Relaxed structures from a DFT study of an O vacancy holding one H in amorphous In-Ga oxide (In:Ga = 1:1)

They can include metastable forms and reference structures, such as a clean host or a free molecule. Learned potentials proposed many of the starting structures, and made any amorphous part.

A periodic cell (Ga36HIn36O107, charge +1), relaxed in r2SCAN:
180
Lattice="13.1988 0 0 0 13.1988 0 0 0 13.1988" pbc="T T T"
O 6.21 3.415 0.2
In 6.944 7.542 0.204
In 4.804 10.061 0.202
In 12.356 9.648 0.276
Ga 10.499 12.818 0.26
Ga 5.998 1.543 0.51
O 0.578 3.814 0.515
Ga 4.899 4.673 0.589
O 2.453 6.106 0.672
O 3.017 9.004 0.744
O 8.945 6.985 0.836
O 11.837 11.69 0.828
O 1.53 11.833 1.027
O 12.956 1.145 1.275
In 8.942 2.837 1.274
O 10.975 3.376 1.254
O 6.505 9.251 1.284
O 9.748 0.816 1.449
In 12.328 4.977 1.379
O 5.709 6.128 1.406
O 4.021 11.172 1.706
O 7.068 12.12 1.74
Ga 13.193 12.566 1.703
O 4.779 0.931 1.764
O 3.788 3.955 1.895
O 0.543 9.402 1.867
Ga 2.321 10.282 1.938
O 10.76 9.272 2.05
O 11.895 6.83 2.11
Ga 10.144 7.555 2.103
O 7.289 1.851 2.254
Ga 11.957 2.261 2.344
Ga 3.944 2.265 2.68
In 2.862 5.894 2.687
O 8.278 4.228 2.794
In 8.421 0.052 2.914
Ga 13.151 8.012 2.934
In 5.242 12.264 2.894
Ga 6.921 9.354 3.016
O 12.933 3.687 3.145
Ga 5.829 6.349 3.275
O 2.326 1.767 3.377
O 1.128 6.744 3.535
O 13.067 12.457 3.501
Ga 6.733 3.136 3.57
H 9.726 7.104 3.598
O 4.216 7.221 3.563
O 7.069 7.614 3.667
O 10.012 12.195 3.706
O 11.231 1.619 3.842
O 2.448 10.13 3.81
Ga 1.283 3.202 3.939
In 10.606 10.181 3.929
O 8.461 9.8 4.038
O 5.704 10.273 4.06
O 5.09 2.367 4.154
O 5.861 4.778 4.201
O 2.518 4.53 4.303
O 12.574 9.043 4.352
Ga 11.498 13.032 4.448
Ga 8.917 4.361 4.471
O 7.063 12.734 4.488
In 0.679 10.877 4.68
O 4.285 12.905 4.662
In 4.038 9.003 4.775
O 7.895 2.845 5.05
In 8.622 7.792 5.126
In 2.531 0.746 5.253
O 10.549 4.239 5.253
O 0.811 2.303 5.531
In 1.489 6.179 5.548
O 11.767 11.227 5.452
In 11.927 2.639 5.636
In 4.407 3.829 5.553
O 8.318 5.778 5.559
In 7.429 10.863 5.593
Ga 5.748 0.085 5.678
O 1.329 12.483 5.934
O 2.761 7.832 5.969
O 10.245 8.783 6.001
O 11.469 0.63 6.13
O 0.145 4.716 6.362
In 12.238 9.04 6.492
O 3.293 2.203 6.607
O 5.583 6.691 6.685
O 7.693 8.999 6.699
O 5.079 9.486 6.666
O 0.91 10.059 6.677
O 5.961 1.467 6.807
Ga 7.525 2.484 6.845
O 3.083 5.007 6.77
Ga 10.022 4.495 7.019
Ga 7.13 5.475 6.992
O 6.267 11.934 7.03
O 0.308 7.433 7.073
O 9.085 11.537 7.066
O 5.918 4.02 7.232
In 1.632 3.362 7.325
In 11.167 12.196 7.304
O 3.647 12.546 7.419
Ga 1.93 8.666 7.465
Ga 1.867 11.648 7.487
O 11.185 3.169 7.644
O 8.364 4.021 7.581
Ga 4.038 6.301 7.639
Ga 6.233 8.214 7.577
O 8.596 1.247 7.737
Ga 4.702 10.972 7.747
O 10.534 6.029 7.842
In 9.404 9.602 7.937
In 12.577 5.787 8.033
O 2.964 10.2 8.113
O 11.576 10.269 8.138
O 7.683 6.735 8.221
In 4.412 1.116 8.262
Ga 10.174 1.892 8.522
O 2.944 7.437 8.541
In 7.793 12.527 8.538
O 11.235 0.414 8.902
O 1.112 4.807 8.896
O 1.036 2.119 9.026
O 0.879 12.1 9.009
Ga 5.551 4.004 9.085
Ga 9.284 6.695 9.094
O 4.113 2.927 9.261
O 4.748 5.614 9.276
O 5.677 8.313 9.332
O 9.834 8.373 9.523
O 1.136 9.01 9.452
O 8.129 10.562 9.531
O 6.174 0.434 9.587
O 4.972 10.884 9.65
Ga 1.402 0.485 9.843
O 12.564 6.764 9.942
In 1.519 6.864 9.898
In 12.853 10.428 9.901
O 3.259 0.526 10.03
O 9.537 2.554 10.12
Ga 0.726 3.607 10.244
In 3.049 9.732 10.196
O 8.829 13.059 10.324
O 6.679 3.421 10.439
In 6.584 9.687 10.631
O 11.137 11.337 10.648
Ga 10.657 13.108 10.577
In 7.72 1.555 10.729
O 9.353 5.724 10.66
In 4.955 6.942 10.809
O 12.313 3.205 11.041
In 4.816 12.578 10.993
In 3.742 2.45 11.241
In 9.578 10.106 11.218
In 10.422 4 11.332
O 2.951 7.754 11.274
O 1.091 5.429 11.443
O 0.921 0.198 11.634
O 1.758 2.857 11.633
Ga 12.721 6.478 11.756
O 8.128 8.632 11.824
O 3.237 11.175 11.766
O 0.441 10.439 11.877
Ga 7.158 4.315 11.992
O 6.458 5.983 11.984
O 11.183 0.739 12.13
In 9.755 7.177 12.109
O 5.413 8.562 12.074
O 4.843 1.093 12.249
O 11 8.816 12.151
O 6.175 11.324 12.171
O 3.839 4.404 12.269
Ga 1.556 11.794 12.368
In 13.093 1.902 12.538
O 8.765 3.682 12.581
O 11.341 5.635 12.601
O 7.449 0.839 12.751
Ga 2.012 4.538 12.813
O 0.312 7.753 12.801
O 9.211 11.604 12.818
Ga 2.132 7.737 13.022
Ga 7.515 12.186 13.143

A periodic cell (Ga36HIn36O107, charge +1), relaxed in HSE06:
180
Lattice="13.1988 0 0 0 13.1988 0 0 0 13.1988" pbc="T T T"
O 6.197 3.411 0.198
In 6.956 7.53 0.218
In 12.373 9.652 0.239
In 4.839 10.038 0.237
Ga 10.483 12.823 0.254
Ga 5.959 1.547 0.487
O 0.563 3.818 0.485
Ga 4.897 4.674 0.603
O 2.463 6.114 0.677
O 3.025 9.019 0.724
O 8.951 6.966 0.834
O 11.812 11.686 0.829
O 1.518 11.832 1
O 12.958 1.141 1.253
In 8.953 2.857 1.3
O 10.982 3.38 1.28
In 12.324 4.977 1.348
O 6.524 9.226 1.32
O 9.703 0.823 1.415
O 5.728 6.121 1.422
O 4.024 11.175 1.694
O 7.041 12.139 1.73
Ga 13.181 12.561 1.676
O 4.779 0.958 1.781
O 0.537 9.402 1.845
O 3.8 3.978 1.928
Ga 2.315 10.288 1.914
O 10.748 9.255 1.962
O 11.905 6.817 2.1
Ga 10.156 7.535 2.09
O 7.294 1.877 2.269
Ga 12.016 2.287 2.34
Ga 3.947 2.289 2.705
In 2.871 5.912 2.694
O 8.308 4.223 2.83
In 8.383 0.078 2.887
Ga 13.154 8.01 2.914
In 5.229 12.268 2.885
O 12.98 3.71 3.111
Ga 6.953 9.337 3.051
Ga 5.848 6.356 3.289
O 2.336 1.801 3.426
O 1.149 6.775 3.531
O 13.023 12.388 3.467
Ga 6.744 3.151 3.59
H 9.756 7.134 3.607
O 4.235 7.232 3.559
O 9.999 12.231 3.628
O 7.098 7.61 3.704
In 10.629 10.252 3.749
O 11.299 1.61 3.826
O 2.444 10.14 3.784
Ga 1.286 3.237 3.982
O 8.525 9.785 4.067
O 5.729 10.271 4.063
O 5.091 2.401 4.17
O 5.874 4.79 4.219
O 2.522 4.565 4.318
O 12.519 9.05 4.302
Ga 11.485 13.018 4.41
Ga 8.931 4.353 4.512
O 7.097 12.723 4.504
O 4.315 12.926 4.65
In 0.679 10.868 4.661
In 4.037 9.015 4.761
O 7.897 2.839 5.067
In 8.658 7.789 5.165
In 2.569 0.762 5.269
O 10.56 4.197 5.292
O 11.681 11.171 5.409
In 1.506 6.218 5.543
O 0.785 2.343 5.56
In 4.419 3.848 5.569
O 8.329 5.776 5.569
In 7.47 10.868 5.604
Ga 5.773 0.069 5.685
In 11.904 2.569 5.656
O 2.726 7.887 5.93
O 1.355 12.489 5.88
O 11.454 0.566 6.099
O 10.242 8.554 6.244
O 0.187 4.791 6.38
In 12.202 9.077 6.446
O 3.281 2.226 6.616
O 0.88 10.091 6.65
O 5.586 6.683 6.728
O 7.675 9.013 6.696
O 5.052 9.483 6.665
O 5.953 1.461 6.807
O 3.106 5.014 6.777
Ga 7.522 2.469 6.853
Ga 7.154 5.471 7.005
O 0.298 7.497 7.048
O 6.27 11.921 7.029
Ga 10.055 4.435 7.064
O 9.063 11.495 7.093
In 1.622 3.401 7.322
O 5.928 4.027 7.26
In 11.114 12.164 7.28
Ga 1.908 8.688 7.444
O 3.648 12.561 7.401
Ga 1.854 11.667 7.456
O 11.177 3.07 7.636
O 8.374 3.997 7.575
Ga 6.219 8.229 7.565
O 8.572 1.218 7.749
Ga 4.055 6.278 7.685
Ga 4.689 10.976 7.734
O 10.57 5.912 7.96
In 12.613 5.87 8.025
In 9.396 9.556 7.977
O 2.942 10.222 8.085
O 11.571 10.283 8.127
O 7.714 6.726 8.223
In 4.412 1.121 8.259
Ga 10.146 1.845 8.547
O 2.925 7.436 8.505
In 7.778 12.499 8.556
O 11.2 0.361 8.89
O 1.099 4.821 8.906
O 1.03 2.136 9.009
O 0.874 12.123 8.978
Ga 5.565 4.005 9.11
Ga 9.296 6.67 9.115
O 4.15 2.909 9.287
O 4.739 5.605 9.323
O 5.708 8.309 9.337
O 1.15 9.038 9.448
O 6.165 0.413 9.595
O 9.821 8.347 9.571
O 8.127 10.548 9.558
O 4.956 10.873 9.641
Ga 1.398 0.501 9.817
O 12.614 6.814 9.938
In 1.547 6.884 9.906
In 12.852 10.447 9.866
O 3.252 0.529 10.007
O 9.524 2.543 10.132
Ga 0.702 3.61 10.23
In 3.036 9.761 10.172
O 8.818 13.062 10.315
O 6.706 3.423 10.449
In 6.58 9.689 10.644
O 11.12 11.299 10.642
Ga 10.645 13.064 10.573
In 7.707 1.544 10.72
O 9.334 5.716 10.694
In 4.986 6.963 10.815
O 12.297 3.217 11.048
In 4.793 12.572 10.986
In 3.71 2.44 11.242
In 9.576 10.082 11.242
In 10.405 3.998 11.331
O 2.98 7.775 11.259
O 1.105 5.46 11.445
O 0.921 0.216 11.609
O 1.736 2.866 11.609
Ga 12.733 6.506 11.745
O 3.207 11.193 11.723
O 8.125 8.631 11.849
O 0.408 10.478 11.849
Ga 7.164 4.311 12.008
O 6.443 5.972 12.006
O 11.192 0.705 12.111
In 9.753 7.173 12.113
O 5.435 8.561 12.095
O 10.998 8.797 12.163
O 6.149 11.318 12.175
O 4.788 1.077 12.252
O 3.821 4.363 12.306
Ga 1.545 11.81 12.339
In 13.088 1.898 12.516
O 8.772 3.693 12.61
O 11.359 5.648 12.579
O 7.396 0.833 12.726
Ga 2.002 4.549 12.807
O 0.341 7.778 12.777
O 9.189 11.615 12.807
Ga 2.156 7.736 13.008
Ga 7.494 12.194 13.132

A periodic cell (Ga36In36O108), relaxed in r2SCAN:
180
Lattice="13.1988 0 0 0 13.1988 0 0 0 13.1988" pbc="T T T"
O 6.354 3.499 0.054
Ga 7.49 12.297 0.091
In 7.003 7.571 0.245
In 12.371 9.685 0.194
In 4.868 10.072 0.25
Ga 10.537 12.991 0.355
Ga 6.053 1.675 0.499
O 0.641 3.861 0.51
Ga 5.099 4.769 0.475
O 2.389 6.197 0.641
O 9.014 6.942 0.578
O 3.022 9.065 0.695
O 11.838 11.758 0.845
O 1.562 11.908 1.05
In 8.859 3.024 1.176
O 12.891 1.197 1.294
O 10.9 3.623 1.376
O 6.579 9.272 1.367
O 5.849 6.14 1.522
O 9.918 1.08 1.569
In 12.518 4.944 1.627
O 4.83 0.978 1.732
O 4.077 11.197 1.736
Ga 0.011 12.619 1.718
O 3.935 4.055 1.822
O 12.031 6.902 1.795
Ga 10.228 7.505 1.828
O 10.745 9.271 1.823
O 0.564 9.426 1.8
Ga 2.35 10.325 1.925
O 7.176 12.286 1.897
O 7.285 1.993 2.139
Ga 11.621 2.166 2.261
Ga 4.033 2.354 2.611
In 2.91 5.886 2.625
O 8.254 4.313 2.82
Ga 13.179 8.015 2.846
In 5.316 12.305 2.911
Ga 6.987 9.315 3.113
In 8.422 0.377 3.188
O 12.892 3.561 3.177
O 2.427 1.772 3.317
Ga 5.905 6.315 3.395
O 1.061 6.641 3.432
O 9.871 6.888 3.523
O 13.041 12.367 3.506
O 4.25 7.131 3.61
In 10.651 10.306 3.606
O 10.025 12.292 3.625
Ga 6.937 3.166 3.668
O 7.097 7.615 3.83
O 2.466 10.109 3.779
O 11.245 1.571 3.898
Ga 1.307 3.141 3.857
Ga 9.363 5.172 3.965
O 5.164 2.558 4.067
O 8.601 9.762 4.11
O 5.741 10.224 4.115
O 2.521 4.499 4.216
O 12.504 9.023 4.247
Ga 11.524 13.006 4.49
O 6.136 4.86 4.574
O 7.068 12.595 4.611
O 4.319 12.944 4.643
O 8.046 2.045 4.689
In 0.704 10.812 4.674
In 4.09 8.95 4.809
O 10.565 4.275 5.006
In 2.555 0.752 5.216
In 8.801 7.832 5.188
O 11.642 11.093 5.426
O 0.855 2.276 5.475
In 11.963 2.711 5.51
In 4.307 3.796 5.533
In 1.411 6.184 5.506
O 8.53 5.793 5.584
In 7.492 10.781 5.704
O 2.574 7.946 5.816
Ga 5.722 13.127 5.786
O 1.409 12.434 5.884
O 11.616 0.545 6.164
O 0.043 4.682 6.295
In 12.18 9.069 6.446
Ga 7.741 2.035 6.503
Ga 6.909 5.322 6.499
O 5.396 6.765 6.525
O 10.307 8.319 6.519
O 3.281 2.182 6.614
Ga 9.774 4.435 6.688
O 2.926 5.033 6.699
O 5.09 9.461 6.711
O 0.832 10.085 6.699
O 5.995 1.439 6.758
O 7.725 8.922 6.795
O 8.104 3.746 7.046
O 0.241 7.407 7.015
O 5.569 4.196 7.195
O 9.092 11.371 7.166
O 6.31 11.864 7.152
O 11.006 3.102 7.344
In 1.57 3.358 7.282
In 11.1 12.141 7.309
Ga 1.891 8.678 7.415
O 3.73 12.545 7.42
Ga 1.899 11.675 7.484
O 8.747 0.977 7.614
Ga 4.022 6.185 7.629
Ga 6.222 8.087 7.551
Ga 4.723 10.924 7.806
In 12.41 5.788 7.948
O 10.338 5.587 8.026
O 7.402 6.365 8.028
In 9.434 9.436 8.147
O 2.951 10.21 8.102
O 11.531 10.247 8.232
In 4.471 1.144 8.271
Ga 10.232 1.834 8.381
O 2.912 7.423 8.421
In 7.85 12.465 8.639
O 1.003 4.812 8.821
O 11.299 0.407 8.9
O 1.05 2.131 9.013
Ga 5.568 4.074 9.024
Ga 8.928 6.345 8.979
O 0.944 12.116 9.032
O 4.161 2.94 9.26
O 4.623 5.617 9.334
O 5.839 8.244 9.359
O 1.11 9.046 9.43
O 6.24 0.433 9.619
O 9.545 7.944 9.601
O 8.246 10.553 9.673
O 4.975 10.848 9.713
Ga 1.451 0.519 9.846
O 12.559 6.814 9.823
In 1.493 6.879 9.791
O 9.56 2.591 9.918
In 12.83 10.466 9.93
O 3.304 0.546 10.029
Ga 0.738 3.639 10.211
In 2.949 9.827 10.228
O 6.728 3.487 10.326
O 8.885 13.112 10.397
Ga 10.724 0.028 10.601
O 8.83 5.545 10.701
In 6.602 9.687 10.665
In 7.777 1.639 10.769
In 4.915 6.981 10.822
O 11.185 11.457 10.764
O 12.34 3.219 11.026
In 4.861 12.622 11.03
In 3.804 2.542 11.241
In 10.43 4.021 11.169
O 2.93 7.817 11.213
O 1.08 5.474 11.383
In 9.546 10.39 11.468
O 0.946 0.271 11.647
O 1.797 2.926 11.604
Ga 7.396 4.532 11.712
Ga 12.694 6.521 11.654
In 9.697 7.317 11.735
O 3.256 11.257 11.781
O 8.125 8.828 11.933
O 0.513 10.51 11.866
O 11.002 8.952 11.998
O 6.32 5.979 12.102
O 5.433 8.572 12.122
O 11.19 0.869 12.172
O 4.884 1.17 12.243
O 11.168 5.749 12.215
O 3.864 4.493 12.258
O 6.212 11.383 12.259
O 8.802 3.488 12.378
Ga 1.594 11.884 12.389
In 13.152 1.982 12.561
O 0.298 7.844 12.633
O 7.484 0.889 12.767
Ga 2.043 4.627 12.764
Ga 2.102 7.817 12.962
O 9.221 11.774 13.022

A periodic cell (Ga36HIn36O107, net moment 1 μB), relaxed in r2SCAN:
180
Lattice="13.1988 0 0 0 13.1988 0 0 0 13.1988" pbc="T T T"
O 6.377 3.498 0.116
Ga 7.483 12.216 0.067
In 7.003 7.527 0.225
In 12.37 9.631 0.158
In 4.885 10.024 0.251
Ga 10.526 12.854 0.258
Ga 6.088 1.644 0.532
O 0.598 3.779 0.462
Ga 5.071 4.726 0.5
O 2.352 6.138 0.644
O 9.044 6.879 0.62
O 3.041 9.013 0.708
O 11.876 11.688 0.743
O 1.57 11.905 1.035
O 12.834 1.165 1.257
In 8.566 3.526 1.346
In 12.291 4.902 1.274
O 6.62 9.25 1.329
O 5.69 6.213 1.416
O 9.891 0.819 1.549
O 10.71 3.544 1.516
O 4.077 11.171 1.707
Ga 13.188 12.583 1.67
O 4.822 0.987 1.764
O 3.914 4.039 1.841
O 10.749 9.273 1.794
O 0.562 9.41 1.763
Ga 10.191 7.521 1.915
Ga 2.342 10.305 1.89
O 7.139 12.236 1.863
O 11.964 6.824 1.973
Ga 11.303 1.905 2.076
O 7.343 1.991 2.137
Ga 3.979 2.353 2.627
In 3.036 5.957 2.621
O 7.544 4.608 2.772
Ga 0.018 8.007 2.84
In 5.294 12.288 2.89
In 8.369 0.325 3.122
Ga 7.021 9.218 3.078
O 12.946 4.182 3.257
Ga 6.176 6.055 3.292
O 2.31 1.905 3.355
H 9.785 7.191 3.437
O 12.987 12.202 3.432
O 1.291 6.865 3.467
In 10.646 10.266 3.618
Ga 6.866 3.15 3.744
O 4.46 7.03 3.671
O 7.246 7.493 3.686
O 2.493 10.104 3.737
O 9.972 12.254 3.685
O 11.617 1.507 3.787
Ga 1.235 3.333 3.908
O 5.102 2.534 4.087
O 8.606 9.697 4.119
O 5.783 10.129 4.082
O 12.521 9.023 4.238
O 2.557 4.594 4.255
Ga 11.537 12.919 4.43
Ga 11.983 5.288 4.488
O 8.067 1.978 4.62
O 6.985 12.553 4.57
O 4.247 12.914 4.598
In 4.114 8.905 4.691
In 0.75 10.782 4.658
O 6.069 4.833 4.775
O 10.617 4.166 4.997
In 2.538 0.801 5.179
In 8.772 7.706 5.167
O 11.625 11.057 5.445
O 0.735 2.511 5.549
In 4.265 3.847 5.523
In 1.559 6.343 5.525
In 11.807 2.456 5.627
In 7.47 10.739 5.66
O 2.622 8.083 5.848
O 1.358 12.506 5.839
Ga 5.641 13.073 5.766
O 13.059 5.119 6.042
O 8.48 5.917 6.038
O 11.51 0.446 6.112
Ga 7.744 1.911 6.431
O 10.326 8.28 6.441
In 12.191 9.096 6.442
O 3.25 2.192 6.591
Ga 9.659 4.47 6.578
Ga 6.838 5.245 6.604
O 4.992 9.566 6.65
O 5.977 1.397 6.695
O 5.458 6.752 6.725
O 0.85 10.152 6.699
O 2.836 5.068 6.765
O 7.66 8.838 6.779
O 8.053 3.615 6.927
O 0.291 7.527 7.138
O 9.039 11.266 7.14
O 6.297 11.837 7.129
In 1.607 3.35 7.327
O 5.39 4.222 7.256
In 11.001 12.071 7.302
O 10.889 3.058 7.367
Ga 1.868 11.729 7.446
O 3.721 12.602 7.37
Ga 6.027 8.289 7.503
Ga 1.92 8.742 7.467
O 8.719 0.883 7.604
Ga 4.063 6.058 7.753
Ga 4.679 10.998 7.817
In 12.308 5.935 7.943
O 10.302 5.489 8.047
In 9.385 9.295 8.106
O 2.931 10.286 8.149
O 11.487 10.188 8.245
In 4.521 1.192 8.259
Ga 10.134 1.808 8.422
O 2.945 7.415 8.425
O 7.191 5.554 8.572
In 7.828 12.379 8.629
O 0.793 4.77 8.712
O 11.243 0.362 8.855
O 1.088 2.132 9.02
Ga 8.847 6.095 9.047
O 0.916 12.155 8.999
Ga 5.804 4.204 9.08
O 4.368 2.951 9.275
O 5.884 8.197 9.329
O 1.129 9.053 9.427
O 4.486 5.509 9.49
O 9.374 7.779 9.537
O 6.243 0.357 9.606
O 8.261 10.462 9.643
O 4.988 10.824 9.706
Ga 1.499 0.516 9.841
In 1.481 6.898 9.761
O 12.525 6.834 9.882
In 12.847 10.478 9.895
O 3.341 0.541 9.998
O 9.53 2.489 10.013
Ga 0.729 3.647 10.2
In 2.967 9.806 10.257
O 8.872 13.007 10.389
O 6.745 3.374 10.47
Ga 10.709 13.183 10.568
In 6.611 9.643 10.657
In 7.734 1.522 10.791
O 9.029 5.436 10.826
In 4.93 6.948 10.824
O 11.208 11.421 10.781
O 12.359 3.136 11.019
In 4.86 12.614 11.043
In 3.89 2.579 11.209
O 2.909 7.801 11.223
In 10.463 3.862 11.304
O 1.101 5.42 11.315
In 9.559 10.317 11.409
O 0.975 0.228 11.627
O 1.843 2.91 11.564
Ga 7.456 4.477 11.746
Ga 12.716 6.472 11.673
In 9.692 7.253 11.751
O 0.542 10.454 11.838
O 3.27 11.242 11.788
O 8.145 8.766 11.93
O 11.016 8.853 11.938
O 6.452 5.986 12.01
O 11.182 0.813 12.141
O 5.429 8.54 12.095
O 6.204 11.319 12.23
O 4.885 1.166 12.265
O 3.877 4.481 12.278
Ga 1.599 11.841 12.38
In 0.014 1.911 12.535
O 8.832 3.483 12.525
O 11.343 5.579 12.463
O 0.294 7.772 12.693
O 7.451 0.797 12.76
Ga 2.04 4.575 12.756
Ga 2.113 7.768 12.975
O 9.198 11.65 12.985

A periodic cell (Ga36HIn36O107, net moment 1 μB), relaxed in HSE06:
180
Lattice="13.1988 0 0 0 13.1988 0 0 0 13.1988" pbc="T T T"
Ga 7.477 12.238 0.044
O 6.367 3.501 0.113
In 7.013 7.52 0.222
In 12.383 9.626 0.155
In 4.92 10.01 0.277
Ga 10.53 12.841 0.254
Ga 6.08 1.657 0.515
O 0.588 3.79 0.452
Ga 5.063 4.721 0.514
O 2.372 6.147 0.644
O 9.051 6.905 0.619
O 3.055 9.033 0.684
O 11.874 11.677 0.746
O 1.567 11.895 1.026
O 12.829 1.151 1.24
In 12.284 4.888 1.288
O 6.628 9.223 1.345
In 8.578 3.519 1.37
O 5.722 6.198 1.413
O 9.9 0.801 1.548
O 10.715 3.529 1.543
O 0.578 9.383 1.743
O 4.095 11.17 1.706
Ga 13.186 12.571 1.667
O 4.812 1.029 1.76
O 10.77 9.271 1.824
O 7.116 12.269 1.837
O 3.914 4.062 1.866
Ga 10.207 7.525 1.913
Ga 2.35 10.302 1.878
O 11.976 6.82 1.957
Ga 11.307 1.885 2.08
O 7.354 1.984 2.13
Ga 3.967 2.378 2.644
In 3.024 5.961 2.632
O 7.543 4.583 2.784
Ga 0.017 8.004 2.843
In 5.279 12.34 2.855
In 8.364 0.309 3.113
Ga 7.017 9.185 3.096
O 12.96 4.193 3.265
Ga 6.18 6.045 3.295
O 2.312 1.922 3.394
H 9.8 7.183 3.438
O 12.989 12.189 3.428
O 1.297 6.869 3.476
O 4.462 7.038 3.647
In 10.632 10.263 3.629
Ga 6.863 3.133 3.744
O 7.267 7.466 3.691
O 2.498 10.098 3.723
O 9.97 12.251 3.672
O 11.63 1.494 3.789
Ga 1.231 3.345 3.949
O 5.095 2.554 4.094
O 8.602 9.683 4.125
O 5.789 10.076 4.113
O 12.546 9.039 4.237
O 2.562 4.602 4.271
Ga 11.536 12.905 4.422
Ga 11.985 5.293 4.494
O 6.98 12.52 4.55
O 8.041 1.945 4.619
In 0.766 10.781 4.645
O 4.266 12.926 4.584
In 4.108 8.893 4.693
O 6.062 4.84 4.784
O 10.638 4.155 5.017
In 2.57 0.799 5.189
In 8.778 7.699 5.178
O 11.598 11.052 5.433
In 4.269 3.858 5.538
In 1.566 6.346 5.53
In 11.788 2.433 5.636
O 0.705 2.544 5.58
In 7.458 10.717 5.655
O 1.39 12.503 5.817
Ga 5.658 13.055 5.756
O 2.623 8.078 5.853
O 13.066 5.171 6.04
O 11.504 0.426 6.103
O 8.488 5.921 6.053
Ga 7.734 1.908 6.433
O 10.32 8.318 6.428
In 12.19 9.113 6.43
O 3.239 2.2 6.592
Ga 9.666 4.466 6.582
Ga 6.843 5.241 6.608
O 5.973 1.374 6.693
O 4.981 9.555 6.664
O 0.855 10.162 6.679
O 2.836 5.062 6.778
O 5.455 6.743 6.756
O 7.656 8.837 6.783
O 8.052 3.615 6.896
O 0.277 7.562 7.148
O 9.024 11.263 7.146
O 6.295 11.821 7.117
In 1.6 3.352 7.336
O 5.397 4.215 7.265
In 10.976 12.066 7.29
O 10.856 3.029 7.364
Ga 1.867 11.73 7.436
O 3.725 12.603 7.368
Ga 6.026 8.288 7.506
Ga 1.91 8.745 7.464
O 8.69 0.888 7.62
Ga 4.054 6.054 7.771
Ga 4.674 10.996 7.814
In 12.327 5.956 7.948
O 10.329 5.491 8.039
In 9.384 9.301 8.103
O 2.923 10.288 8.143
O 11.493 10.204 8.227
In 4.525 1.193 8.256
Ga 10.112 1.797 8.439
O 2.914 7.401 8.425
O 7.216 5.542 8.568
In 7.817 12.368 8.626
O 0.762 4.749 8.705
O 11.211 0.342 8.848
O 1.089 2.135 9.022
Ga 8.871 6.095 9.039
O 0.917 12.168 8.984
Ga 5.821 4.21 9.087
O 4.414 2.933 9.3
O 5.891 8.21 9.334
O 1.133 9.081 9.441
O 4.507 5.518 9.5
O 9.386 7.784 9.521
O 6.231 0.338 9.602
O 8.256 10.462 9.651
O 4.979 10.82 9.703
Ga 1.501 0.521 9.835
In 1.479 6.942 9.792
O 12.548 6.834 9.89
In 12.847 10.504 9.877
O 3.34 0.549 9.984
O 9.53 2.48 10.039
Ga 0.711 3.646 10.199
In 2.972 9.822 10.245
O 8.852 13.015 10.369
O 6.783 3.383 10.466
Ga 10.686 13.159 10.562
In 6.609 9.654 10.659
O 11.177 11.394 10.748
In 7.712 1.515 10.761
O 9.052 5.449 10.82
In 4.955 6.968 10.815
O 12.349 3.144 11.04
In 4.842 12.614 11.037
In 3.867 2.568 11.21
O 2.934 7.822 11.215
In 10.455 3.868 11.31
O 1.114 5.427 11.306
In 9.556 10.298 11.419
O 0.98 0.243 11.621
O 1.83 2.914 11.555
Ga 12.725 6.462 11.681
O 3.237 11.264 11.746
Ga 7.455 4.481 11.76
In 9.689 7.251 11.754
O 0.498 10.487 11.83
O 8.142 8.759 11.915
O 6.458 5.995 12.002
O 10.996 8.844 11.982
O 11.188 0.777 12.127
O 5.445 8.548 12.1
O 6.187 11.325 12.234
O 4.869 1.16 12.256
O 3.865 4.442 12.307
Ga 1.582 11.847 12.369
In 0.013 1.911 12.53
O 11.356 5.574 12.466
O 8.847 3.556 12.566
O 7.435 0.814 12.732
O 0.322 7.782 12.656
Ga 2.033 4.582 12.754
Ga 2.132 7.772 12.971
O 9.185 11.661 12.962
